Relaxed surfaces of Sn4ZrInGaO13 (C2/m)

Miller indices refer to the conventional cell with roughly a = 25.3 Å, b = 3.2 Å, c = 15.1 Å, beta = 126.0°. A slab's termination, or an adsorbate's site, needn't be the most stable one. Unless it was free, the lattice is the bulk crystal's, which may come from another functional.

A (001) slab (2 Ga, 2 In, 26 O, 8 Sn and 2 Zr atoms), relaxed in r2SCAN with the first 17 atoms held:
40
Lattice="3.2079 0 0 -1.604 12.7987 0 0 0 28.0525" pbc="T T F"
Sn 0 6.042 11.727
In 0 11.38 11.701
O 1.604 2.281 11.995
O 1.604 12.59 12.246
O 0 7.805 12.742
O 1.604 5.373 12.832
Zr 0 1.58 13.163
Sn 1.604 9.018 13.33
O 0 10.267 13.575
O 0 3.424 14.263
O 1.604 1.002 14.379
Sn 1.604 4.618 14.788
O 1.604 8.235 15.197
O 0 5.813 15.314
O 1.604 11.768 16.001
Sn 1.604 0.218 16.247
Zr 0 7.656 16.413
O 1.604 0.378 7.337
Sn 0 0.089 8.509
O 0 8.761 9.116
O 0 2.049 9.344
O 0 12.253 9.725
Ga 1.604 8.57 9.888
Sn 1.604 3.054 10.182
O 0 4.316 10.475
O 1.604 6.755 10.623
O 1.604 9.86 11.35
O 1.604 3.844 16.72
O 0 1.415 16.764
O 1.604 6.954 17.556
O 0 9.391 17.565
In 1.604 10.705 17.836
Sn 0 3.138 17.855
O 0 12.117 18.251
O 1.604 2.335 18.908
O 0 4.819 19.016
Sn 1.604 6.157 19.43
Ga 1.604 0.625 19.753
O 0 7.067 20.213
O 0 0.325 20.473

A (100) slab (4 Ga, 4 In, 52 O, 16 Sn and 4 Zr atoms), relaxed in r2SCAN:
80
Lattice="3.2079 0 0 0 15.4103 0 0 0 35.7428" pbc="T T F"
O 0 10.407 7.464
Sn 1.604 9.445 8.214
O 1.604 5.617 8.567
O 0 8.143 8.634
O 0 15.041 8.981
O 1.604 2.221 9.352
Ga 0 1.327 9.531
Sn 0 6.274 9.53
In 1.604 13.816 9.728
O 1.604 10.212 10.116
O 0 12.566 10.106
O 0 4.392 10.639
O 1.604 6.872 10.862
Sn 1.604 3.338 11.166
Zr 0 10.843 11.261
O 0 1.856 11.488
O 1.604 14.888 11.57
O 0 8.985 12.193
O 1.604 11.538 12.474
Sn 0 0.045 12.746
Sn 1.604 7.754 12.673
O 1.604 4.047 13.039
O 0 6.609 13.361
O 0 13.643 13.788
O 1.604 0.671 13.856
Zr 0 4.683 14.256
Sn 1.604 12.429 14.304
O 1.604 8.843 14.513
O 0 11.29 14.977
O 0 2.852 15.117
O 1.604 5.291 15.436
In 1.604 1.686 15.721
Sn 0 9.348 15.684
O 1.604 13.374 16.196
O 0 7.507 16.55
O 0 0.415 16.71
Ga 0 13.968 16.943
O 1.604 9.801 17.005
Sn 1.604 6.325 17.176
O 1.604 2.506 17.73
O 0 5.369 18.013
Sn 0 1.55 18.567
O 0 13.483 18.738
Ga 1.604 9.316 18.8
O 1.604 7.459 19.033
O 1.604 0.367 19.192
O 0 9.91 19.546
In 0 6.188 20.022
Sn 1.604 13.936 20.059
O 0 2.584 20.307
O 1.604 5.022 20.626
O 1.604 11.994 20.766
O 0 14.442 21.23
Sn 0 10.856 21.439
Zr 1.604 3.191 21.487
O 0 7.203 21.887
O 1.604 9.641 21.954
O 1.604 1.265 22.382
O 0 3.827 22.703
Sn 1.604 7.829 22.997
Sn 0 0.12 23.07
O 0 11.746 23.269
O 1.604 14.299 23.549
O 0 8.396 24.173
O 1.604 6.018 24.255
Zr 1.604 12.441 24.482
Sn 0 4.536 24.576
O 0 1.002 24.881
O 1.604 3.482 25.104
O 1.604 10.718 25.637
O 0 13.073 25.627
In 0 9.469 26.015
Sn 1.604 1.6 26.212
Ga 1.604 6.547 26.211
O 0 5.654 26.391
O 1.604 8.244 26.762
O 1.604 15.141 27.109
O 0 2.258 27.175
Sn 0 13.84 27.529
O 1.604 12.877 28.279

A (101) slab (6 Ga, 6 In, 78 O, 24 Sn and 6 Zr atoms), relaxed in r2SCAN with the first 46 atoms held:
120
Lattice="3.2079 0 0 0 36.9536 0 0 0 28.6638" pbc="T T F"
O 1.604 9.197 11.772
O 0 34.437 11.912
O 1.604 19.295 12.236
O 0 31.243 12.156
O 1.604 16.101 12.479
O 0 4.388 12.619
Ga 0 9.277 12.713
Sn 0 27.641 12.903
O 0 0.987 13.063
O 1.604 26.381 13.089
O 1.604 28.98 13.052
In 1.604 12.515 13.437
Sn 1.604 30.981 13.42
O 0 13.838 13.546
O 1.604 22.783 13.51
O 0 10.922 13.587
Zr 0 15.831 13.814
O 0 7.861 13.917
O 1.604 32.975 13.922
Sn 0 34.309 13.948
O 1.604 35.601 14.118
O 0 17.935 14.235
Sn 1.604 0.76 14.332
Sn 1.604 19.237 14.332
O 0 20.538 14.429
O 1.604 2.873 14.546
Sn 0 4.164 14.716
O 1.604 5.498 14.742
O 0 30.612 14.747
Zr 0 22.643 14.85
O 0 24.635 15.117
O 0 27.551 15.077
Sn 1.604 7.492 15.244
O 1.604 15.691 15.154
In 1.604 25.958 15.227
O 0 0.533 15.601
O 1.604 9.493 15.612
O 1.604 12.092 15.575
Sn 0 10.833 15.761
Ga 0 29.196 15.951
O 0 34.086 16.045
O 1.604 22.372 16.185
O 1.604 19.179 16.428
O 0 7.23 16.508
O 0 4.037 16.751
O 1.604 29.277 16.891
O 0 21.349 7.571
O 1.604 6.602 7.839
O 0 4.093 8.321
Ga 1.604 21.365 8.347
O 0 28.244 8.293
O 0 1.564 8.685
Sn 1.604 2.82 8.711
O 1.604 13.003 8.728
Sn 0 6.123 8.896
O 1.604 25.813 8.916
In 0 24.586 9.255
O 0 34.81 9.27
O 1.604 23.052 9.351
Zr 1.604 27.888 9.37
O 0 8.104 9.639
O 0 10.634 9.565
O 1.604 19.957 9.678
Sn 1.604 9.383 9.756
Sn 0 12.834 9.901
O 1.604 30.043 9.863
O 1.604 32.549 9.999
O 0 15.026 10.145
Sn 0 31.286 10.138
O 1.604 5.565 10.279
O 0 17.574 10.352
Zr 1.604 34.719 10.399
Sn 1.604 16.253 10.509
O 1.604 36.783 10.725
O 1.604 2.715 10.754
Sn 0 19.628 10.943
O 0 27.688 10.897
In 0 1.02 10.97
O 1.604 12.524 11.286
O 0 21.6 11.397
O 0 24.203 11.363
Sn 1.604 22.924 11.492
Ga 1.604 4.369 11.686
Ga 1.604 34.105 16.978
Sn 1.604 15.549 17.171
O 0 14.27 17.3
O 0 16.873 17.266
O 1.604 25.95 17.378
In 0 0.5 17.693
Sn 0 18.846 17.721
O 0 10.785 17.767
O 1.604 1.691 17.938
O 1.604 35.758 17.91
Sn 1.604 22.22 18.155
Zr 1.604 3.754 18.264
O 0 20.899 18.312
O 1.604 32.909 18.385
Sn 0 7.188 18.526
O 0 23.447 18.519
O 1.604 5.925 18.665
O 1.604 8.43 18.801
Sn 0 25.639 18.762
Sn 1.604 29.09 18.908
O 1.604 18.516 18.985
O 0 30.37 19.025
O 0 27.84 19.099
Zr 1.604 10.585 19.293
O 1.604 15.421 19.313
O 0 3.663 19.394
In 0 13.887 19.409
O 1.604 12.66 19.748
Sn 0 32.35 19.768
O 1.604 25.471 19.936
Sn 1.604 35.654 19.952
O 0 36.909 19.979
Ga 1.604 17.109 20.316
O 0 34.38 20.343
O 0 10.229 20.371
O 1.604 31.872 20.825
O 0 17.124 21.092

A (201) slab (4 Ga, 4 In, 52 O, 16 Sn and 4 Zr atoms), relaxed in r2SCAN with the first 34 atoms held:
80
Lattice="3.2079 0 0 1.604 25.253 0 0 0 27.3981" pbc="T T F"
O 1.604 10.799 11.412
O 1.604 4.195 11.564
In 3.208 2.651 11.982
O 1.604 1.328 12.097
Ga 1.604 5.964 12.147
O 3.208 22.427 12.112
Sn 1.604 21.128 12.236
Zr 3.208 24.572 12.17
Ga 3.208 11.038 12.326
Zr 3.208 17.683 12.303
O 3.208 15.674 12.376
O 3.208 19.829 12.361
In 1.604 14.351 12.491
O 3.208 12.807 12.909
O 3.208 6.203 13.061
O 1.604 24.531 13.532
O 1.604 17.772 13.646
O 3.208 9.846 13.752
O 3.208 2.926 14.073
O 1.604 21.425 14.312
O 1.604 14.297 14.67
O 1.604 7.657 14.965
Sn 1.604 9.707 15.122
O 1.604 11.741 15.146
Sn 3.208 13.087 15.066
O 1.604 5.036 15.216
Sn 3.208 6.337 15.165
Sn 1.604 2.917 15.362
O 1.604 0.799 15.509
O 3.208 19.347 15.578
Sn 3.208 21.381 15.603
Sn 1.604 24.75 15.56
Sn 1.604 18.001 15.658
O 3.208 23.431 15.76
O 1.604 20.959 7.568
O 1.604 13.955 7.786
O 1.604 7.464 7.954
O 1.604 0.388 8.396
O 3.208 18.767 8.623
Sn 3.208 21.002 8.744
O 3.208 23.114 8.794
Sn 1.604 24.465 8.802
O 3.208 5.101 8.856
O 3.208 16.222 8.869
O 3.208 11.787 8.984
Sn 3.208 14.082 8.967
Sn 1.604 17.553 8.976
Sn 3.208 7.242 9.082
Sn 1.604 10.625 9.392
Sn 1.604 3.947 9.464
O 3.208 9.298 9.498
O 3.208 2.717 9.77
O 1.604 20.913 10.184
O 1.604 13.934 10.389
O 1.604 6.853 10.535
O 1.604 24.586 10.857
O 1.604 17.709 10.958
O 3.208 16.77 16.038
O 3.208 9.645 16.402
O 3.208 2.813 16.698
O 1.604 21.299 16.932
O 3.208 13.397 17.053
O 3.208 6.528 17.167
O 1.604 25.031 17.645
O 1.604 18.275 17.814
Ga 1.604 0.58 18.004
In 3.208 16.816 18.176
Sn 3.208 10.069 18.378
O 1.604 11.309 18.442
Ga 1.604 20.135 18.459
Zr 1.604 13.537 18.581
Zr 1.604 6.662 18.72
O 1.604 8.824 18.721
O 1.604 15.634 18.705
In 3.208 3.351 18.797
O 1.604 4.565 18.931
O 1.604 1.897 19.15
O 3.208 20.282 19.24
O 3.208 13.312 19.7
O 3.208 6.756 19.842
